Relaxed structures: Fm-3m SrCl2(110) on P63mc CdSe(11-20)

3 cells of SrCl2(110) on 2 of CdSe(11-20), with [001] along [0001]; the film is strained by +1.5% and +1.2% in the plane and −1.3% along its normal. The learned potential PET-MAD placed the film on the substrate, for up to three pairs of terminations. DFT then relaxed up to 6 Å on each side of the interface, with the rest of the substrate held and the rest of the film rigid, and the same atoms of each slab alone.

The interface (44 Cd, 48 Cl, 44 Se and 24 Sr atoms), relaxed in r2SCAN+rVV10:
160
Lattice="7.0487 0 0 0 14.9942 0 0 0 56" pbc="T T F"
Se 0.739 2.359 7.209
Se 4.264 5.131 7.209
Se 0.739 9.856 7.209
Se 4.264 12.628 7.209
Cd 3.142 2.926 7.905
Cd 6.669 4.565 7.904
Cd 3.142 10.423 7.905
Cd 6.669 12.062 7.904
Cd 3.5 6.252 9.45
Cd 3.5 13.749 9.45
Cd 7.027 1.241 9.45
Se 4.348 1.275 9.545
Se 0.823 6.218 9.544
Cd 7.027 8.738 9.45
Se 4.348 8.772 9.545
Se 0.823 13.715 9.544
Se 0.837 2.482 11.658
Cd 3.493 2.511 11.725
Se 4.361 5.013 11.659
Cd 7.017 4.984 11.725
Se 0.837 9.98 11.658
Cd 3.493 10.008 11.725
Se 4.361 12.511 11.659
Cd 7.017 12.481 11.725
Se 4.394 1.25 13.845
Cd 7.047 1.25 13.845
Se 0.87 6.248 13.845
Cd 3.523 6.248 13.845
Se 4.394 8.747 13.845
Cd 7.047 8.747 13.845
Se 0.87 13.745 13.845
Cd 3.523 13.745 13.845
Se 0.87 2.499 16.009
Cd 3.523 2.499 16.009
Se 4.394 4.998 16.009
Cd 7.047 4.998 16.009
Se 0.87 9.996 16.009
Cd 3.523 9.996 16.009
Se 4.394 12.495 16.009
Cd 7.047 12.495 16.009
Se 4.394 1.25 18.174
Cd 7.047 1.25 18.174
Se 0.87 6.248 18.174
Cd 3.523 6.248 18.174
Se 4.394 8.747 18.174
Cd 7.047 8.747 18.174
Se 0.87 13.745 18.174
Cd 3.523 13.745 18.174
Se 0.87 2.499 20.338
Cd 3.523 2.499 20.338
Se 4.394 4.998 20.338
Cd 7.047 4.998 20.338
Se 0.87 9.996 20.338
Cd 3.523 9.996 20.338
Se 4.394 12.495 20.338
Cd 7.047 12.495 20.338
Se 4.394 1.25 22.502
Cd 7.047 1.25 22.502
Se 0.87 6.248 22.502
Cd 3.523 6.248 22.502
Se 4.394 8.747 22.502
Cd 7.047 8.747 22.502
Se 0.87 13.745 22.502
Cd 3.523 13.745 22.502
Cd 3.522 2.599 24.587
Se 4.387 12.437 24.621
Se 0.884 2.496 24.661
Cd 0.006 4.989 24.661
Se 4.401 5.074 24.687
Cd 3.504 9.934 24.66
Se 0.85 10.02 24.688
Cd 7.048 12.546 24.698
Se 4.5 1.212 26.606
Cd 3.467 13.791 26.677
Se 0.839 6.262 26.823
Cd 0.102 1.311 26.911
Cd 3.49 6.201 26.921
Cd 0.006 8.756 26.858
Se 4.375 8.758 26.882
Se 0.805 13.715 26.939
Cd 3.192 10.579 28.332
Cd 3.488 2.548 28.541
Cd 6.888 4.859 28.814
Cd 6.754 12.197 28.865
Se 4.204 12.825 28.987
Se 0.921 2.506 29.076
Se 4.305 4.96 29.055
Se 0.852 9.812 29.134
Cl 4.325 1.515 30.956
Cl 0.688 6.205 31.156
Cl 0.129 12.673 31.37
Sr 2.601 3.947 31.73
Sr 2.658 14.069 31.708
Sr 2.395 8.7 31.804
Cl 4.111 6.507 32.042
Cl 3.635 11.295 32.065
Cl 1.174 1.456 32.271
Cl 0.645 9.017 33.987
Cl 4.373 3.809 34.102
Sr 5.931 11.569 34.074
Cl 4.365 14.135 34.061
Sr 6.189 1.47 34.212
Cl 0.82 4.166 34.161
Sr 6.019 6.453 34.167
Cl 4.307 8.96 34.267
Cl 0.803 13.85 34.304
Cl 0.809 1.486 36.589
Cl 4.305 1.487 36.588
Sr 2.558 3.986 36.588
Cl 0.809 6.484 36.589
Cl 4.305 6.485 36.588
Sr 2.558 8.984 36.588
Cl 0.809 11.483 36.589
Cl 4.305 11.483 36.588
Sr 2.558 13.982 36.588
Sr 6.082 1.487 39.017
Cl 0.781 3.986 39.017
Cl 4.333 3.986 39.017
Sr 6.082 6.485 39.017
Cl 0.781 8.984 39.017
Cl 4.333 8.983 39.017
Sr 6.082 11.483 39.017
Cl 0.781 13.982 39.017
Cl 4.333 13.982 39.017
Cl 0.809 1.486 41.446
Cl 4.305 1.487 41.446
Sr 2.558 3.986 41.446
Cl 0.809 6.484 41.446
Cl 4.305 6.485 41.446
Sr 2.558 8.984 41.446
Cl 0.809 11.483 41.446
Cl 4.305 11.483 41.446
Sr 2.558 13.982 41.446
Sr 6.082 1.487 43.874
Cl 0.781 3.986 43.874
Cl 4.333 3.986 43.875
Sr 6.082 6.485 43.874
Cl 0.781 8.984 43.874
Cl 4.333 8.983 43.875
Sr 6.082 11.483 43.874
Cl 0.781 13.982 43.874
Cl 4.333 13.982 43.875
Cl 0.838 1.487 46.257
Cl 4.275 1.487 46.259
Cl 0.838 6.484 46.257
Cl 4.275 6.486 46.259
Cl 0.838 11.483 46.257
Cl 4.275 11.483 46.259
Sr 2.559 3.987 46.416
Sr 2.559 8.985 46.416
Sr 2.559 13.983 46.416
Sr 6.082 1.492 48.475
Sr 6.082 6.49 48.475
Sr 6.082 11.488 48.475
Cl 0.719 3.988 48.783
Cl 4.398 3.99 48.791
Cl 0.719 8.986 48.783
Cl 4.398 8.988 48.791
Cl 0.719 13.984 48.783
Cl 4.398 13.986 48.791

The strained slab of Fm-3m SrCl2(110) alone (48 Cl and 24 Sr atoms), relaxed in r2SCAN+rVV10:
72
Lattice="7.0487 0 0 0 14.9942 0 0 0 30.24" pbc="T T F"
Cl 0.872 1.49 6.561
Cl 4.241 1.489 6.568
Cl 0.872 6.488 6.561
Cl 4.241 6.487 6.568
Cl 0.872 11.486 6.561
Cl 4.241 11.485 6.568
Sr 2.558 3.991 6.875
Sr 2.558 8.989 6.875
Sr 2.558 13.987 6.875
Sr 6.084 1.489 8.935
Sr 6.084 6.487 8.935
Sr 6.084 11.485 8.935
Cl 0.752 3.987 9.094
Cl 4.364 3.986 9.094
Cl 0.752 8.985 9.094
Cl 4.364 8.984 9.094
Cl 0.752 13.983 9.094
Cl 4.364 13.983 9.094
Cl 0.809 1.486 11.476
Cl 4.305 1.487 11.476
Sr 2.558 3.986 11.476
Cl 0.809 6.484 11.476
Cl 4.305 6.485 11.476
Sr 2.558 8.984 11.476
Cl 0.809 11.483 11.476
Cl 4.305 11.483 11.476
Sr 2.558 13.982 11.476
Sr 6.082 1.487 13.905
Cl 0.781 3.986 13.905
Cl 4.333 3.986 13.905
Sr 6.082 6.485 13.905
Cl 0.781 8.984 13.905
Cl 4.333 8.983 13.905
Sr 6.082 11.483 13.905
Cl 0.781 13.982 13.905
Cl 4.333 13.982 13.905
Cl 0.809 1.486 16.334
Cl 4.305 1.487 16.333
Sr 2.558 3.986 16.334
Cl 0.809 6.484 16.334
Cl 4.305 6.485 16.333
Sr 2.558 8.984 16.334
Cl 0.809 11.483 16.334
Cl 4.305 11.483 16.333
Sr 2.558 13.982 16.334
Sr 6.082 1.487 18.762
Cl 0.781 3.986 18.762
Cl 4.333 3.986 18.763
Sr 6.082 6.485 18.762
Cl 0.781 8.984 18.762
Cl 4.333 8.983 18.763
Sr 6.082 11.483 18.762
Cl 0.781 13.982 18.762
Cl 4.333 13.982 18.763
Cl 0.838 1.487 21.145
Cl 4.275 1.487 21.147
Cl 0.838 6.484 21.145
Cl 4.275 6.486 21.147
Cl 0.838 11.483 21.145
Cl 4.275 11.483 21.147
Sr 2.559 3.987 21.303
Sr 2.559 8.985 21.303
Sr 2.559 13.983 21.303
Sr 6.082 1.492 23.363
Sr 6.082 6.49 23.363
Sr 6.082 11.488 23.363
Cl 0.719 3.988 23.671
Cl 4.398 3.99 23.679
Cl 0.719 8.986 23.671
Cl 4.398 8.988 23.679
Cl 0.719 13.984 23.671
Cl 4.398 13.986 23.679
